Relaxed structures: Na2SrO2

One point defect at a time was put into Na2SrO2: Na vacancy; Sr vacancy. The perfect cell has 45 atoms. Its lattice was held, and the atoms relaxed.

A neutral Na vacancy in Na2SrO2 (P-3m1), 45-atom cell, spin-polarized, relaxed in r2SCAN:
{"group": "R3m", "cell": {"a": 11.257, "c": 18.498}, "sites": [["Na", "3a", 0, 0, 0.3457], ["Na", "3a", 0, 0, 0.6804], ["Na", "9b", 0.1989, 0.0995, 0.0904], ["Na", "9b", 0.2204, 0.1102, 0.767], ["Na", "9b", 0.2209, 0.4419, 0.0974], ["Na", "18c", 0.0001, 0.3299, 0.6808], ["O", "3a", 0, 0, 0.1562], ["O", "3a", 0, 0, 0.476], ["O", "3a", 0, 0, 0.8119], ["O", "9b", 0.2156, 0.4312, 0.6292], ["O", "9b", 0.2199, 0.1099, 0.6337], ["O", "9b", 0.221, 0.442, 0.9695], ["O", "18c", 0.0003, 0.3313, 0.1436], ["Sr", "9b", 0.11, 0.2201, 0.8921], ["Sr", "9b", 0.1104, 0.2209, 0.5544], ["Sr", "9b", 0.1108, 0.2217, 0.2234]]}

A neutral Na vacancy in Na2SrO2 (P-3m1), 45-atom cell, spin-polarized, relaxed in PBEsol:
{"group": "R3m", "cell": {"a": 11.224, "c": 18.524}, "sites": [["Na", "3a", 0, 0, 0.3451], ["Na", "3a", 0, 0, 0.6797], ["Na", "9b", 0.1983, 0.0992, 0.0906], ["Na", "9b", 0.2204, 0.1102, 0.7681], ["Na", "9b", 0.2211, 0.4423, 0.0978], ["Na", "18c", 0.0002, 0.3297, 0.6802], ["O", "3a", 0, 0, 0.1574], ["O", "3a", 0, 0, 0.4769], ["O", "3a", 0, 0, 0.813], ["O", "9b", 0.2158, 0.4316, 0.6281], ["O", "9b", 0.22, 0.11, 0.6326], ["O", "9b", 0.2209, 0.4419, 0.9685], ["O", "18c", 0.0004, 0.3311, 0.1445], ["Sr", "9b", 0.1099, 0.2198, 0.8925], ["Sr", "9b", 0.1105, 0.221, 0.5545], ["Sr", "9b", 0.1109, 0.2218, 0.2233]]}

A neutral Sr vacancy in Na2SrO2 (P-3m1), 45-atom cell, spin-polarized, relaxed in r2SCAN:
{"group": "R-3m", "cell": {"a": 11.257, "c": 18.498}, "sites": [["Na", "18h", 0.1057, 0.2115, 0.8811], ["Na", "18h", 0.1068, 0.5534, 0.8772], ["Na", "18h", 0.1068, 0.2137, 0.5423], ["O", "18h", 0.0917, 0.5459, 0.7502], ["O", "18h", 0.1099, 0.2199, 0.4101], ["O", "18h", 0.1103, 0.5551, 0.4115], ["Sr", "6c", 0, 0, 0.33], ["Sr", "18f", 0, 0.3309, 0]]}

A neutral Sr vacancy in Na2SrO2 (P-3m1), 45-atom cell, spin-polarized, relaxed in PBEsol:
{"group": "R-3m", "cell": {"a": 11.224, "c": 18.524}, "sites": [["Na", "18h", 0.1045, 0.209, 0.883], ["Na", "18h", 0.1053, 0.5526, 0.8771], ["Na", "18h", 0.1066, 0.2132, 0.5434], ["O", "18h", 0.0908, 0.5454, 0.7493], ["O", "18h", 0.1097, 0.2193, 0.4083], ["O", "18h", 0.1102, 0.5551, 0.4103], ["Sr", "6c", 0, 0, 0.3295], ["Sr", "18f", 0, 0.3299, 0]]}
